Relaxed surfaces of BCdLiSe3 (Cc)

Miller indices refer to the conventional cell with roughly a = 6.6 Å, b = 11.2 Å, c = 8.0 Å, beta = 119.2°. A slab's termination, or an adsorbate's site, needn't be the most stable one. Unless it was free, the lattice is the bulk crystal's, which may come from another functional.

A (001) slab (4 B, 4 Cd, 4 Li and 12 Se atoms), relaxed in r2SCAN+rVV10 with the first 9 atoms held:
24
Lattice="6.4972 0 0 -3.1187 5.6998 0 0 0 27.1356" pbc="T T F"
Se 3.654 4.465 12.21
Se 0.529 3.317 12.439
B 2.425 2.974 12.603
Cd 5.72 1.106 12.946
Se 3.085 1.169 12.927
Li -0.957 4.59 14.189
Se -0.253 1.273 15.709
Se 3.619 3.681 15.939
B 2.408 5.179 16.102
Li 3.828 0.293 7.729
Se 1.278 3.746 8.624
Se 1.59 0.398 8.705
B 0.48 1.987 8.892
Se 5.091 1.729 9.295
Cd 3.719 3.949 9.586
Li 0.268 5.371 10.762
Se 0.501 4.884 16.412
Cd 2.258 1.476 16.596
Li 4.71 2.82 18.25
Se 2.241 2.078 19.229
Cd 1.077 4.453 19.322
B 1.017 0.545 19.574
Se 5.623 0.896 19.621
Se -1.405 4.507 20.062

A (010) slab (4 B, 4 Cd, 4 Li and 12 Se atoms), relaxed in r2SCAN+rVV10 with the first 10 atoms held:
24
Lattice="6.6258 0 0 -2.8497 6.9994 0 0 0 24.8188" pbc="T T F"
Se 2.391 6.674 10.481
Cd 1.98 3.91 10.847
Se 4.549 3.404 10.851
Se 2.116 0.392 11.673
Li -0.316 1.654 12.04
Li -1.74 5.154 12.779
Se 0.691 3.892 13.146
Cd 3.405 0.411 13.971
Se 3.124 6.903 13.968
Se 3.815 3.174 14.338
Se 4.179 4.737 7.615
Li 1.647 5.397 8.061
Se 3.024 0.657 8.305
Cd 0.498 0.274 8.717
Se 0.407 3.264 8.717
B -1.46 3.905 9.071
B 3.407 0.312 10.159
B 1.982 3.812 14.66
B -0.035 0.405 15.748
Cd -0.926 3.773 16.102
Se -1.018 6.764 16.102
Se 1.6 4.157 16.514
Li 3.072 1.897 16.758
Se 5.604 1.237 17.204

A (001) slab (8 B, 8 Cd, 8 Li and 24 Se atoms), relaxed in r2SCAN+rVV10 with the first 22 atoms held:
48
Lattice="6.4972 0 0 -0.2598 11.3996 0 0 0 28.3789" pbc="T T F"
Se 5.282 0.352 12.21
Se 1.903 6.051 12.21
Se 5.775 3.643 12.439
Se 2.396 9.343 12.439
B 4.564 2.145 12.603
B 1.186 7.845 12.603
Cd 1.344 0.151 12.946
Se 2.663 2.432 12.927
Cd 4.462 5.85 12.946
Se 5.782 8.132 12.927
Li 1.108 4.336 14.189
Li 4.227 10.036 14.189
Se 4.357 5.311 15.709
Se 0.978 11.011 15.709
Se 4.611 0.758 15.939
Se 1.232 6.458 15.939
B 0.009 1.101 16.102
B 3.128 6.801 16.102
Se 0.669 2.907 16.427
Cd 3.304 2.969 16.446
Se 3.788 8.606 16.427
Cd -0.074 8.669 16.446
Li 4.616 7.895 7.771
Se 5.784 2.905 8.651
Se 2.632 4.058 8.692
Se 2.332 8.495 8.68
Se 5.747 9.828 8.831
B 4.521 4.339 9.011
B 1.187 10.055 9.02
Cd 4.704 0.659 9.346
Se 2.108 0.414 9.446
Cd 1.327 6.167 9.419
Se 5.204 6.139 9.479
Li 1.185 2.741 10.388
Li 4.234 8.547 10.6
Li 6.158 5.347 17.7
Li 3.174 0.058 18.014
Cd 3.191 8.424 19.137
Cd 0.016 2.493 19.19
Se 3.883 2.761 19.206
Se 0.542 8.514 19.199
B 3.168 4.538 19.588
Se 4.327 6.096 19.614
B -0.207 10.301 19.647
Se 1.305 0.357 19.805
Se 1.259 4.713 19.922
Se 4.408 10.539 20.025
Li -0.029 6.642 20.727

A (11-2) slab (6 B, 6 Cd, 6 Li and 18 Se atoms), relaxed in r2SCAN+rVV10 with the first 14 atoms held:
36
Lattice="6.4972 0 0 1.6657 10.744 0 0 0 25.2011" pbc="T T F"
Cd 4.722 0.617 10.585
Li 3.124 7.527 10.903
Se 4.048 4.976 11.43
Cd 6.683 5.036 11.404
Se 7.7 9.357 11.638
B 3.387 3.395 12.36
Li 1.368 0.279 12.514
Se 1.492 3.028 12.46
B 6.49 8.327 12.738
Se 4.589 8.756 12.797
Se 4.616 2.008 13.033
Se 7.207 6.71 13.608
Cd 3.269 7.037 14.298
Li 6.502 3.203 14.617
Se 2.447 2.762 7.47
Li 4.3 1.071 7.608
Se 6.971 9.235 7.573
Cd 2.911 9.16 8.343
Se 4.505 7.149 8.536
B 6.397 7.63 8.534
B 1.385 1.864 8.779
Li 3.356 4.727 8.852
Se 5.994 2.339 9.023
Se 1.173 6.385 9.347
Se 2.143 0.364 9.894
Cd 3.535 0.695 15.165
Se 0.845 0.604 15.306
Se 4.561 4.963 15.466
B 1.77 9.652 16.126
Li 7.096 6.963 16.28
Se 6.367 9.47 16.38
B 3.337 3.926 16.534
Se 1.437 4.408 16.678
Se 2.893 8.197 16.703
Cd 6.45 2.355 17.2
Se 3.889 2.294 17.499

A (021) slab (6 B, 6 Cd, 6 Li and 18 Se atoms), relaxed in r2SCAN+rVV10 with the first 16 atoms held:
36
Lattice="6.6258 0 0 0.4632 8.9572 0 0 0 27.959" pbc="T T F"
Li 3.461 1.761 11.558
Se 1.699 3.87 11.721
Cd 5.757 4.269 12.034
Se 3.587 8.148 11.972
Cd 1.019 8.542 12.291
Se 6.167 6.656 13.472
B 4.258 7.149 13.485
Se 4.467 2.82 13.818
Se 0.966 1.515 14.302
Li 2.036 4.035 14.319
B 5.683 1.637 14.779
Se 3.042 6.474 14.851
Li 0.611 7.231 15.925
Se 5.012 0.383 16.088
Se 0.274 4.661 16.34
Cd 2.444 0.781 16.401
Se 6.59 2.575 7.43
Cd 4.205 2.677 8.452
B 0.607 1.505 8.934
Se 2.458 0.935 9.066
Li 0.324 4.266 9.217
Se 1.326 6.473 9.434
Se 4.289 5.011 9.894
Li 5.491 7.351 10.211
Se 5.948 0.928 10.321
B 2.335 5.205 10.436
Cd 4.304 5.036 16.745
B 0.938 3.592 17.84
Se 2.85 3.116 17.865
Se 1.574 8.238 18.117
Li 5.581 0.616 18.639
Se 4.655 7.158 18.677
B 2.748 7.107 19.223
Se 6.409 2.982 19.293
Cd 6.389 5.582 19.801
Se 2.147 6.028 20.671
